Relaxed surfaces of MgB12H9 (C2)

Miller indices refer to the conventional cell with roughly a = 15.1 Å, b = 8.8 Å, c = 9.5 Å, beta = 124.0°. A slab's termination, or an adsorbate's site, needn't be the most stable one. Unless it was free, the lattice is the bulk crystal's, which may come from another functional.

A (001) slab (48 B, 36 H and 4 Mg atoms), relaxed in r2SCAN with the first 29 atoms held:
88
Lattice="8.7404 0 0 -4.3147 7.6012 0 0 0 29.0186" pbc="T T F"
B 5.547 3.043 11.805
B -2.638 6.563 11.846
B 3.198 6.651 11.798
B 4.707 1.487 11.991
B 3.778 3.009 11.951
H 2.168 6.088 11.983
B 0.327 1.442 12.078
H -1.647 5.922 12.068
H 0.414 2.602 12.483
H 6.304 3.487 12.647
B 4.621 6.335 12.803
B 8.076 0.281 12.933
H 3.219 3.422 12.918
B 1.156 0.218 12.972
H 4.812 0.836 12.982
H 4.574 5.535 13.725
H 7.465 0.583 13.939
H 1.742 0.487 13.998
Mg 4.607 7.128 15.02
H 0.245 1.358 16.043
H -2.496 6.382 16.102
H 3.237 6.313 16.316
B 0.301 0.716 17.069
H 2.069 4.092 17.123
H -0.966 4.201 17.059
B -3.06 6.765 17.107
B 3.91 6.749 17.238
H 0.602 6.807 17.394
H 2.741 1.248 17.558
Mg 4.334 2.152 7.174
H 5.979 1.447 8.235
H 4.415 3.994 8.155
H 2.981 1.374 8.458
B 4.473 3.374 9.21
H 3.198 6.87 9.195
B 5.422 1.827 9.256
H -2.509 6.761 9.26
B 3.654 1.811 9.388
H 0.344 1.871 9.526
H -1.809 3.891 9.716
B 5.947 3.262 10.102
H 2.076 3.76 10.099
B -3.145 7.044 10.229
B 3.815 7.102 10.188
H 0.332 7.156 10.204
B 3.118 3.216 10.33
B 4.627 0.728 10.389
B 0.327 1.003 10.369
B 4.568 4.158 10.803
B 6.097 1.606 10.892
B 3.191 1.567 11.07
B 4.633 5.822 11.111
B 7.557 0.766 11.291
Mg -0.863 3.177 11.252
B 1.777 0.689 11.371
H 6.633 1.093 17.937
B 1.775 0.6 17.97
H 4.894 4.49 18.046
B 1.422 4.367 18.086
B -0.354 4.453 18.053
B 7.67 0.553 18.176
B 4.883 5.662 18.237
B 0.582 5.954 18.23
B 0.388 1.492 18.666
B -2.391 6.547 18.751
B 3.453 6.502 18.896
B 0.44 3.174 19.012
B -0.919 5.717 19.187
Mg 3.634 0.557 19.308
B 1.982 5.59 19.278
B 1.33 0.368 19.677
B 1.916 3.893 19.749
B -0.939 4.034 19.688
B 8.309 0.344 19.814
H 6.761 3.448 19.803
H 2.913 3.224 19.916
B 4.945 6.4 19.857
B 0.582 6.378 19.962
H 0.752 7.543 20.352
H 2.045 0.819 20.557
B 0.442 3.674 20.741
H 7.743 0.751 20.771
H 5.041 5.751 20.841
B -0.403 5.233 20.867
B 1.401 5.152 20.909
H 0.385 2.86 21.604
H -1.039 5.557 21.815
H 2.015 5.443 21.882

A (100) slab (48 B, 36 H and 4 Mg atoms), relaxed in r2SCAN with the first 48 atoms held:
88
Lattice="8.7957 0 0 0 9.4796 0 0 0 29.6557" pbc="T T F"
B 4.307 7.091 11.45
Mg 6.702 0 11.696
Mg 4.08 4.74 11.696
B 4.307 2.389 11.942
H 6.855 1.883 11.998
H 1.954 1.335 12.08
B 4.457 0.638 12.283
B 5.808 1.831 12.647
H 4.26 6.637 12.577
B 2.959 1.521 12.687
H 5.695 4.376 12.986
H 2.687 4.098 13.061
B 3.402 3.131 13.277
B 5.168 3.317 13.251
H 0.179 3.368 13.423
B 3.653 0.359 13.841
B 5.421 0.545 13.784
H 6.185 9.085 13.897
H 8.687 0.39 14.025
H 3.144 8.784 14.048
B 2.961 1.88 14.445
B 5.887 2.16 14.396
B 0.103 2.953 14.536
B 4.344 2.989 14.778
B 8.742 1.233 14.878
B 4.501 1.269 15.119
B 7.358 2.342 15.21
B 1.489 2.062 15.26
H 4.289 3.832 15.631
H 7.542 4.918 15.608
B 8.051 3.863 15.815
H 1.787 4.616 15.759
B 1.023 3.677 15.871
H 4.577 0.854 16.232
B 0.77 0.905 16.404
B 7.8 1.091 16.379
H 7.085 0.124 16.594
H 1.297 9.325 16.67
B 1.411 2.39 17.009
B 7.357 2.701 16.969
H 8.657 7.065 17.079
B 0.059 3.583 17.373
H 6.352 2.886 17.575
B 8.705 1.833 17.713
H 2.457 2.339 17.657
Mg 2.304 4.222 17.959
Mg 8.478 8.962 17.959
B 8.705 6.611 18.205
H 4.94 8.582 7.073
H 4.498 5.509 7.744
B 4.794 8.162 8.172
B 4.539 6.381 8.549
B 3.348 7.578 8.895
B 5.94 7.25 9.108
H 3.336 0.699 9.19
B 3.871 9.147 9.443
H 6.47 0.293 9.624
B 5.603 8.891 9.632
B 3.485 6.314 10.067
B 5.22 6.104 10.2
H 2.675 5.414 10.274
H 5.755 5.069 10.572
B 3.067 7.978 10.553
H 4.259 2.84 10.817
B 5.842 7.601 10.796
H 1.997 8.206 11.017
B 4.512 8.861 11.079
H 6.85 7.548 11.498
H 2.452 6.154 18.158
B 0.115 4.84 18.576
H 6.395 5.496 18.639
H 8.656 1.381 18.839
B 1.444 6.101 18.86
B 7.465 5.724 19.103
H 1.357 8.632 19.083
H 7.072 8.288 19.381
B 0.822 7.598 19.456
B 7.883 7.387 19.588
H 2.072 3.929 20.031
B 1.205 4.811 20.024
B 8.269 4.554 20.212
H 7.734 3.523 20.466
B 1.542 6.452 20.548
B 7.746 6.123 20.76
B 0.141 7.321 21.107
B 0.397 5.54 21.483
H 0.1 8.193 21.912
H 0.543 5.119 22.582

A (110) slab (48 B, 36 H and 4 Mg atoms), relaxed in r2SCAN with the first 25 atoms held:
88
Lattice="8.7404 0 0 4.1613 8.3003 0 0 0 27.0442" pbc="T T F"
B 4.198 1.283 11.44
B 2.849 0.163 11.643
B 5.672 0.399 11.617
H 4.142 2.461 11.719
H 4.311 6.232 11.753
Mg 11.848 7.719 11.802
B 7.675 6.866 11.967
B 9.444 7.015 11.953
H 1.802 0.549 12.088
H 6.638 0.991 12.1
H 10.201 6.361 12.643
B 4.299 0.017 12.686
H 7.116 6.083 12.669
B 4.368 0.262 14.358
H 5.966 2.316 14.654
H 2.931 2.412 14.737
H 10.99 7.691 14.764
H 8.471 5.998 14.929
H 6.065 7.825 14.894
B 5.331 1.491 15.231
B 3.549 1.547 15.273
H 8.803 1.56 15.335
B 9.999 8.107 15.3
B 8.518 7.128 15.391
B 7.095 8.182 15.367
B 4.136 6.171 7.292
H 5.735 8.214 7.494
H 7.264 0.02 7.551
H 6.582 5.267 7.568
H 4.047 3.569 7.688
H 10.384 5.432 7.65
B 5.602 5.678 8.097
B 11.409 5.77 8.142
B 5.096 7.386 8.056
H 8.536 7.415 8.138
B 12.034 7.45 8.083
B 4.098 4.695 8.162
H 2.707 1.351 9.301
H 5.715 1.575 9.296
B 8.519 7.618 9.306
Mg 4.08 2.834 9.633
B 5.048 5.001 9.639
B 5.679 6.669 9.599
B 11.446 6.779 9.625
B 4.229 7.721 9.574
B 3.226 5.062 9.674
B 3.382 0.619 10.01
B 5.15 0.747 9.983
H 8.818 0.489 10.156
H 5.629 4.108 10.219
H 8.71 5.191 10.243
H 2.605 4.2 10.264
B 7.091 7.239 10.325
B 9.988 7.425 10.302
B 4.218 6.237 10.518
B 8.605 6.339 10.54
B 8.791 1.759 16.519
H 7.137 3.79 16.475
H 10.141 4.024 16.51
B 4.494 1.849 16.73
B 5.942 0.807 16.779
B 2.968 0.913 16.827
Mg 8.498 5.284 16.86
B 9.475 7.449 16.854
B 7.658 7.508 16.901
B 7.802 3.061 17.199
B 9.574 3.193 17.197
H 4.517 2.946 17.266
H 10.062 6.565 17.44
B 7.35 1.377 17.517
B 1.516 1.567 17.529
H 7.045 6.654 17.511
H 4.398 7.631 17.469
B 4.484 0.392 17.725
B 8.871 0.479 17.764
B 8.601 3.728 18.642
B 7.252 2.606 18.837
Mg 3.483 2.063 18.851
B 10.071 2.843 18.855
H 8.538 4.92 18.897
H 4.541 0.418 18.95
B 7.918 1.009 19.186
B 0.958 1.165 19.203
H 6.172 2.98 19.247
H 2.309 3.45 19.348
B 8.689 2.458 19.825
H 7.341 0.218 19.866
H 1.718 0.518 19.892

A (111) slab (72 B, 54 H and 6 Mg atoms), relaxed in r2SCAN with the first 61 atoms held:
132
Lattice="8.7404 0 0 -0.1533 12.9307 0 0 0 29.0568" pbc="T T F"
B 4.146 12.483 11.426
B 5.13 10.994 11.542
B 3.36 10.878 11.636
H 1.325 7.631 11.729
H 7.047 7.743 11.74
H 5.966 2.558 11.781
H 2.931 2.684 11.796
H -0.004 10.232 11.812
Mg 8.504 6.247 11.957
H 1.401 4.998 12.362
H 7.134 4.813 12.49
H 5.887 10.834 12.48
B 4.368 0.687 12.678
B 5.331 2.194 12.72
B 3.549 2.264 12.722
H 2.801 10.618 12.655
H 0.063 2.309 12.767
B 0.837 4.691 13.394
H 6.829 0.189 13.501
H 1.904 0.373 13.533
B 7.807 4.599 13.487
B 0.044 3.128 13.628
H 4.499 4.55 13.646
B 5.838 0.833 13.714
B 2.933 0.932 13.729
B 4.487 3.341 13.781
H 8.568 7.08 13.882
B 4.357 0.07 14.335
B 8.624 5.946 14.306
B 5.94 2.491 14.387
B 2.972 2.599 14.367
B 1.514 3.518 14.564
H 4.156 11.805 14.581
B 7.352 3.376 14.68
B 1.357 5.31 14.945
H 2.323 6.071 15.018
B 7.274 5.129 15.098
H 6.228 5.697 15.253
B 5.317 1.147 15.371
B 3.497 1.22 15.379
B 0.128 2.75 15.364
B 4.488 2.662 15.405
Mg 3.372 4.599 15.645
H 0.233 1.631 15.755
B -0.016 5.588 16.046
B 0.968 4.099 16.163
H 5.904 0.736 16.349
B 7.939 3.983 16.257
H 2.886 0.848 16.361
H 4.575 3.337 16.433
H 1.651 8.594 16.401
H 7.357 8.719 16.417
Mg 4.189 12.283 16.578
H 5.827 11.033 16.983
H 1.725 3.939 17.1
H 2.82 10.848 17.111
H 7.38 3.723 17.276
B 0.053 6.723 17.299
B 1.016 8.23 17.34
B 7.974 8.299 17.343
H 4.489 8.344 17.388
Mg 4.05 0.263 7.23
H 1.417 9.507 7.161
H 7.102 9.629 7.157
H 5.558 11.912 7.742
H 2.568 11.715 7.874
B 0.784 9.158 8.102
B 7.712 9.229 8.094
B 8.558 7.75 8.193
H 4.231 9.205 8.154
B 4.999 11.597 8.774
H 2.261 7.111 8.863
H 6.07 7.296 8.85
B 3.24 11.501 8.869
B 4.212 10.029 9.008
H -0.068 11.487 9.047
B 1.292 7.755 9.094
B 7.086 7.86 9.09
H 4.147 1.043 9.238
B -0.085 10.288 9.173
B 8.522 6.969 9.703
B 4.052 12.843 9.679
B 1.367 9.416 9.781
B 7.133 9.528 9.751
H 8.469 5.772 9.911
B 5.675 10.426 9.944
B 2.786 10.282 10.063
B 5.522 12.21 10.324
H 6.657 0.021 10.403
B 2.703 12.03 10.477
H 1.655 12.592 10.636
B 4.295 9.645 10.744
B 0.738 8.051 10.752
B 7.652 8.122 10.753
B -0.1 9.572 10.775
H 4.402 8.527 11.137
Mg 7.447 11.492 11.22
B 5.271 10.723 18.025
H 2.514 6.231 18.069
H 6.328 6.429 18.124
B 3.492 10.624 18.104
H 0.212 10.574 18.233
B 1.508 6.849 18.332
B 4.478 9.164 18.263
B 7.374 6.955 18.354
B 0.187 9.347 18.382
H 4.4 0.192 18.546
B 4.305 11.977 18.929
B 0.042 6.063 18.97
B 1.612 8.488 19.009
B 7.418 8.601 18.997
H -0.003 4.89 19.162
B 5.957 9.531 19.204
B 3.022 9.374 19.287
B 5.797 11.326 19.598
B 2.923 11.134 19.709
H 6.731 12.118 19.723
H 1.89 11.723 19.874
B 0.999 7.124 20.016
B 7.932 7.204 20.027
B 0.178 8.652 20.026
B 4.55 8.755 19.996
Mg 7.95 10.624 20
H 4.651 7.64 20.38
B 4.377 11.447 20.555
B 5.395 10.097 20.834
B 3.582 9.966 20.895
H 1.609 6.749 20.965
H 7.299 6.885 20.982
H 0.242 9.391 21.027
H 6.112 9.961 21.788
H 3.009 9.725 21.906
